Relaxed crystal structures

CsMnF3 (P63/mmc), relaxed in r2SCAN+U:
{"group": "P6_3/mmc", "cell": {"a": 6.316, "c": 5.546}, "sites": [["Mn", "2a", 0, 0, 0], ["Cs", "2d", "1/3", "2/3", 0.75], ["F", "6h", 0.1466, 0.2932, 0.25]]}

Cs3MnF5 (P63/mcm), relaxed in r2SCAN+U:
{"group": "P6_3/mcm", "cell": {"a": 8.355, "c": 6.363}, "sites": [["Mn", "2b", 0, 0, 0], ["Cs", "6g", 0.5865, 0, 0.25], ["F", "6g", 0.1804, 0, 0.25], ["F", "4d", "1/3", "2/3", 0]]}

FrMnF3 (P63/mmc), relaxed in r2SCAN+U:
{"group": "P6_3/mmc", "cell": {"a": 6.446, "c": 5.566}, "sites": [["Mn", "2a", 0, 0, 0], ["Fr", "2d", "1/3", "2/3", 0.75], ["F", "6h", 0.1436, 0.2872, 0.25]]}

FrMnF3 (P63/mmc), relaxed in r2SCAN:
{"group": "P6_3/mmc", "cell": {"a": 6.448, "c": 5.521}, "sites": [["Mn", "2a", 0, 0, 0], ["Fr", "2d", "1/3", "2/3", 0.75], ["F", "6h", 0.1435, 0.287, 0.25]]}

Na2MnF4 (Pbam), relaxed in r2SCAN+U:
{"group": "Pbam", "cell": {"a": 5.617, "b": 9.645, "c": 3.26}, "sites": [["Mn", "2a", 0, 0, 0], ["Na", "4h", 0.0676, 0.3184, 0.5], ["F", "4h", 0.238, 0.0434, 0.5], ["F", "4g", 0.358, 0.301, 0]]}

Tl3MnF5 (P63/mcm), relaxed in r2SCAN+U:
{"group": "P6_3/mcm", "cell": {"a": 7.744, "c": 6.185}, "sites": [["Mn", "2b", 0, 0, 0], ["Tl", "6g", 0.5647, 0, 0.25], ["F", "6g", 0.1962, 0, 0.25], ["F", "4d", "1/3", "2/3", 0]]}

FrMnF3 (R-3m), relaxed in r2SCAN+U:
{"group": "R-3m", "cell": {"a": 6.408, "c": 23.522}, "sites": [["Fr", "3a", 0, 0, 0], ["Fr", "6c", 0, 0, 0.2131], ["Mn", "3b", 0, 0, 0.5], ["Mn", "6c", 0, 0, 0.377], ["F", "9e", 0.5, 0, 0], ["F", "18h", 0.1426, 0.8574, 0.5599]]}

FrMnF3 (P63/mmc), relaxed in r2SCAN+U:
{"group": "P6_3/mmc", "cell": {"a": 6.36, "c": 10.344}, "sites": [["Fr", "2a", 0, 0, 0], ["Fr", "2c", "1/3", "2/3", 0.25], ["Mn", "4f", "1/3", "2/3", 0.6078], ["F", "6g", 0.5, 0, 0], ["F", "6h", 0.1915, 0.383, 0.75]]}
